Relaxed crystal structures

Na2Si3TeO10 (P-1), relaxed in r2SCAN:
{"group": "P-1", "cell": {"a": 5.39, "b": 5.23, "c": 6.835, "alpha": 76.56, "beta": 106.59, "gamma": 75.25}, "sites": [["Na", "2i", 0.1502, 0.1811, 0.2148], ["Te", "1h", 0.5, 0.5, 0.5], ["Si", "1e", 0.5, 0.5, 0], ["Si", "2i", 0.1962, 0.1749, 0.7581], ["O", "2i", 0.5766, 0.5694, 0.7615], ["O", "2i", 0.2814, 0.8609, 0.9162], ["O", "2i", 0.8756, 0.2442, 0.5979], ["O", "2i", 0.6145, 0.8112, 0.3948], ["O", "2i", 0.7882, 0.5945, 0.1216]]}

NaSiO(AsO4) (C2/c), relaxed in r2SCAN:
{"group": "C2/c", "cell": {"a": 6.412, "b": 8.452, "c": 6.536, "beta": 112.9}, "sites": [["Na", "4e", 0, 0.1748, 0.25], ["Si", "4b", 0.5, 0, 0.5], ["As", "4e", 0, 0.1862, 0.75], ["O", "4e", 0.5, 0.0544, 0.75], ["O", "8f", 0.1989, 0.0653, 0.9249], ["O", "8f", 0.3983, 0.1993, 0.402]]}

NaSiO(AsO4) (P1), relaxed in r2SCAN:
{"group": "P1", "cell": {"a": 5.322, "b": 5.272, "c": 6.62, "alpha": 76.49, "beta": 104.9, "gamma": 74.71}, "sites": [["Na", "1a", 0.163, 0.177, 0.235], ["Na", "1a", 0.8331, 0.8286, 0.7526], ["As", "1a", 0.5075, 0.4835, 0.5033], ["Si", "1a", 0.4753, 0.5192, -0.0148], ["Si", "1a", 0.186, 0.1871, 0.7486], ["As", "1a", 0.8054, 0.8211, 0.2413], ["O", "1a", 0.5647, 0.5672, 0.7474], ["O", "1a", 0.4281, 0.442, 0.242], ["O", "1a", 0.2705, 0.8717, 0.9083], ["O", "1a", 0.7287, 0.1403, 0.0684], ["O", "1a", 0.8688, 0.2631, 0.5822], ["O", "1a", 0.1271, 0.7483, 0.4187], ["O", "1a", 0.5926, 0.8125, 0.3934], ["O", "1a", 0.3905, 0.1995, 0.6001], ["O", "1a", 0.7931, 0.5929, 0.1013], ["O", "1a", 0.2041, 0.405, 0.884]]}

NaCoSi2O6 (P43212), relaxed in r2SCAN:
{"group": "P4_32_12", "cell": {"a": 7.463, "c": 9.685}, "sites": [["Na", "4a", 0.8441, 0.8441, 0], ["Co", "4a", 0.4592, 0.4592, 0], ["Si", "8b", 0.383, 0.1461, 0.1939], ["O", "8b", 0.5459, 0.0874, 0.2965], ["O", "8b", 0.2019, 0.0846, 0.2714], ["O", "8b", 0.3876, 0.3598, 0.1649]]}

NaCoSi2O6 (Pbca), relaxed in r2SCAN:
{"group": "Pbca", "cell": {"a": 17.865, "b": 8.546, "c": 5.207}, "sites": [["Co", "8c", 0.3746, 0.6635, 0.8812], ["Na", "8c", 0.3819, 0.4544, 0.3861], ["Si", "8c", 0.271, 0.3455, 0.027], ["Si", "8c", 0.4775, 0.3427, 0.81], ["O", "8c", 0.179, 0.3336, 0.0508], ["O", "8c", 0.3059, 0.5177, 0.0311], ["O", "8c", 0.3014, 0.2478, 0.7811], ["O", "8c", 0.5692, 0.325, 0.8031], ["O", "8c", 0.4453, 0.5138, 0.759], ["O", "8c", 0.4458, 0.2337, 0.5742]]}
